Relaxed structures: Pnma TiSi(001) on F-43m CdTe(110)

5 cells of TiSi(001) on 4 of CdTe(110), with [100] along [001]; the film is strained by +1.8% and +0.4% in the plane and −0.4% along its normal. The learned potential PET-MAD placed the film on the substrate, for up to three pairs of terminations. DFT then relaxed up to 6 Å on each side of the interface, with the rest of the substrate held and the rest of the film rigid, and the same atoms of each slab alone.

The strained slab of Pnma TiSi(001) alone (50 Si and 50 Ti atoms), relaxed in r2SCAN+rVV10:
100
Lattice="0 6.5269 0 -18.4609 0 0 0 0 24" pbc="T T F"
Si -15.717 4.246 6.504
Si -12.025 4.246 6.504
Si -8.333 4.246 6.504
Si -4.641 4.246 6.504
Si -0.948 4.246 6.504
Ti -17.563 2.573 6.594
Ti -13.871 2.573 6.594
Ti -10.179 2.573 6.594
Ti -6.487 2.573 6.594
Ti -2.795 2.573 6.594
Si -15.717 0.945 7.421
Si -12.025 0.945 7.421
Si -8.333 0.945 7.421
Si -4.641 0.945 7.421
Si -0.948 0.945 7.421
Ti -17.563 5.583 7.66
Ti -13.871 5.583 7.66
Ti -10.179 5.583 7.66
Ti -6.487 5.583 7.66
Ti -2.794 5.583 7.66
Si -17.563 1.462 8.977
Si -13.871 1.462 8.977
Si -10.178 1.462 8.977
Si -6.486 1.462 8.977
Si -2.794 1.462 8.977
Ti -15.717 3.281 8.957
Ti -12.024 3.281 8.957
Ti -8.332 3.281 8.957
Ti -4.64 3.281 8.957
Ti -0.948 3.281 8.957
Ti -15.717 0.032 10.074
Ti -12.024 0.032 10.074
Ti -8.332 0.032 10.074
Ti -4.64 0.032 10.074
Ti -0.948 0.032 10.074
Si -17.563 4.743 10.05
Si -13.871 4.743 10.05
Si -10.178 4.743 10.05
Si -6.486 4.743 10.05
Si -2.794 4.743 10.05
Ti -17.563 2.356 11.398
Ti -13.871 2.356 11.398
Ti -10.178 2.356 11.398
Ti -6.486 2.356 11.398
Ti -2.794 2.356 11.398
Si -15.717 4.177 11.473
Si -12.024 4.177 11.473
Si -8.332 4.177 11.473
Si -4.64 4.177 11.473
Si -0.948 4.177 11.473
Si -15.717 0.914 12.525
Si -12.025 0.914 12.525
Si -8.332 0.914 12.525
Si -4.64 0.914 12.525
Si -0.948 0.914 12.525
Ti -17.563 5.613 12.6
Ti -13.871 5.613 12.6
Ti -10.178 5.613 12.6
Ti -6.486 5.613 12.6
Ti -2.794 5.613 12.6
Si -17.563 1.478 13.934
Si -13.871 1.478 13.934
Si -10.179 1.478 13.934
Si -6.487 1.478 13.934
Si -2.795 1.478 13.934
Ti -15.716 3.293 13.893
Ti -12.024 3.293 13.893
Ti -8.332 3.293 13.893
Ti -4.64 3.293 13.893
Ti -0.948 3.293 13.893
Ti -15.718 0.015 15.03
Ti -12.026 0.015 15.03
Ti -8.334 0.015 15.03
Ti -4.642 0.015 15.03
Ti -0.949 0.015 15.03
Si -17.564 4.723 15.005
Si -13.871 4.723 15.005
Si -10.179 4.723 15.005
Si -6.487 4.723 15.005
Si -2.795 4.723 15.005
Ti -17.564 2.319 16.333
Ti -13.872 2.319 16.333
Ti -10.18 2.319 16.333
Ti -6.488 2.319 16.333
Ti -2.796 2.319 16.333
Si -15.719 4.157 16.549
Si -12.026 4.157 16.549
Si -8.334 4.157 16.549
Si -4.642 4.157 16.549
Si -0.95 4.157 16.549
Ti -17.565 5.816 17.372
Ti -13.873 5.816 17.372
Ti -10.181 5.816 17.372
Ti -6.489 5.816 17.372
Ti -2.797 5.816 17.372
Si -15.718 0.972 17.464
Si -12.025 0.972 17.464
Si -8.333 0.972 17.464
Si -4.641 0.972 17.464
Si -0.949 0.972 17.464
